Relaxed structures: Fm-3m Al(110) on Pm-3n Mo3Ge(110)

3 cells of Al(110) on 1 of Mo3Ge(110), with [1-1-2] along [001]; the film is strained by +1.2% and +1.2% in the plane and −0.7% along its normal. The learned potential PET-MAD placed the film on the substrate, for up to three pairs of terminations. DFT then relaxed up to 6 Å on each side of the interface, with the rest of the substrate held and the rest of the film rigid, and the same atoms of each slab alone.

The interface (Al27Ge8Mo24), relaxed in r2SCAN+rVV10:
59
Lattice="4.9318 0 0 0 6.9746 0 0 0 38.4" pbc="T T F"
Ge 2.468 3.52 6.6
Ge 0.006 6.944 6.599
Mo 0.003 4.245 7.351
Mo 2.471 6.223 7.357
Mo 1.237 1.746 8.265
Mo 3.703 1.745 8.264
Mo 2.468 4.424 9.087
Mo 0.002 6.04 9.083
Ge 2.47 0.001 9.961
Ge 0.004 3.49 9.96
Mo 0.002 0.881 10.813
Mo 2.469 2.608 10.813
Mo 1.233 5.231 11.685
Mo 3.699 5.231 11.685
Mo 2.466 0.872 12.557
Mo 0 2.615 12.557
Ge 0 0 13.429
Ge 2.466 3.487 13.429
Mo 4.93 4.37 14.308
Mo 2.468 6.092 14.307
Mo 1.233 1.742 15.148
Mo 3.699 1.744 15.157
Mo 2.463 4.324 16.052
Mo 0.003 6.139 16.056
Ge 2.445 0.049 16.883
Ge 0.026 3.441 16.879
Mo 0.003 0.931 17.881
Mo 2.476 2.555 17.874
Mo 3.685 5.225 18.42
Mo 1.23 5.236 18.617
Mo 2.627 0.592 19.571
Mo 4.823 2.919 19.562
Al 0.254 0.499 20.649
Al 2.288 3.072 20.615
Al 3.773 5.256 20.951
Al 1.305 5.296 22.056
Al 2.863 0.688 22.208
Al 4.665 2.912 22.209
Al 2.158 2.994 23.54
Al 0.432 0.609 23.552
Al 3.764 5.285 23.601
Al 1.297 5.288 24.933
Al 2.927 0.64 24.959
Al 4.594 2.964 24.959
Al 0.472 0.638 26.355
Al 2.116 2.963 26.355
Al 3.76 5.288 26.355
Al 2.938 0.638 27.779
Al 4.582 2.962 27.779
Al 1.294 5.287 27.779
Al 0.473 0.638 29.133
Al 2.117 2.963 29.133
Al 3.761 5.288 29.133
Al 2.933 0.63 30.6
Al 4.577 2.955 30.6
Al 1.289 5.279 30.6
Al 0.467 0.63 31.885
Al 2.111 2.955 31.885
Al 3.755 5.28 31.885

The strained slab of Fm-3m Al(110) alone (Al27), relaxed in r2SCAN+rVV10:
27
Lattice="4.9318 0 0 0 6.9746 0 0 0 25.6" pbc="T T F"
Al 0.487 0.629 7.208
Al 2.131 2.954 7.208
Al 3.775 5.279 7.208
Al 2.953 0.629 8.55
Al 1.309 5.279 8.55
Al 4.597 2.954 8.55
Al 0.488 0.63 9.97
Al 2.132 2.954 9.97
Al 3.776 5.279 9.97
Al 2.954 0.63 11.354
Al 4.598 2.954 11.354
Al 1.31 5.279 11.354
Al 0.488 0.63 12.795
Al 2.132 2.955 12.795
Al 3.776 5.28 12.795
Al 2.953 0.629 14.219
Al 4.597 2.954 14.219
Al 1.31 5.279 14.219
Al 0.489 0.629 15.573
Al 2.133 2.954 15.573
Al 3.777 5.279 15.573
Al 2.949 0.621 17.04
Al 4.593 2.946 17.04
Al 1.305 5.271 17.04
Al 0.483 0.621 18.325
Al 2.127 2.946 18.325
Al 3.771 5.271 18.325

The interface (Al27Ge8Mo24), relaxed in r2SCAN+rVV10:
59
Lattice="4.9318 0 0 0 6.9746 0 0 0 40.32" pbc="T T F"
Ge 0.005 6.923 7.27
Mo 2.47 6.343 8.087
Mo 0.005 4.271 8.162
Mo 1.21 1.716 9.002
Mo 3.726 1.714 8.999
Mo 2.465 4.377 9.611
Mo 0 6.028 9.769
Ge 0.001 3.48 10.675
Ge 2.469 6.945 10.669
Mo 0.001 0.874 11.508
Mo 2.466 2.63 11.468
Mo 1.235 5.219 12.364
Mo 3.692 5.219 12.365
Mo 2.466 0.872 13.231
Mo 0 2.615 13.231
Ge 0 0 14.102
Ge 2.466 3.487 14.102
Mo 0 4.359 14.974
Mo 2.466 6.103 14.974
Mo 1.233 1.743 15.846
Mo 3.7 1.742 15.848
Mo 2.468 4.359 16.709
Mo 0 6.1 16.724
Ge 0.009 3.484 17.602
Ge 2.46 6.97 17.602
Mo 4.93 0.891 18.442
Mo 2.474 2.594 18.419
Mo 1.227 5.226 19.348
Mo 3.699 5.23 19.3
Mo 2.431 0.835 20.168
Mo 0.044 2.638 20.218
Al 4.854 0.064 21.012
Ge 2.556 3.384 20.957
Al 0.09 4.441 21.988
Al 2.375 6.042 21.956
Al 1.18 1.735 22.75
Al 2.704 3.956 23.567
Al 4.546 6.47 23.621
Al 3.552 1.711 24.762
Al 0.281 3.976 24.79
Al 2.023 6.365 24.814
Al 1.112 1.681 26.142
Al 2.758 4.027 26.255
Al 4.442 6.328 26.271
Al 3.594 1.691 27.611
Al 0.306 4.016 27.611
Al 1.95 6.341 27.611
Al 1.127 1.69 29.036
Al 2.771 4.015 29.036
Al 4.415 6.34 29.036
Al 3.595 1.691 30.389
Al 0.307 4.016 30.389
Al 1.951 6.34 30.389
Al 1.123 1.683 31.857
Al 2.767 4.007 31.857
Al 4.411 6.332 31.857
Al 3.589 1.683 33.142
Al 0.301 4.008 33.142
Al 1.945 6.332 33.142
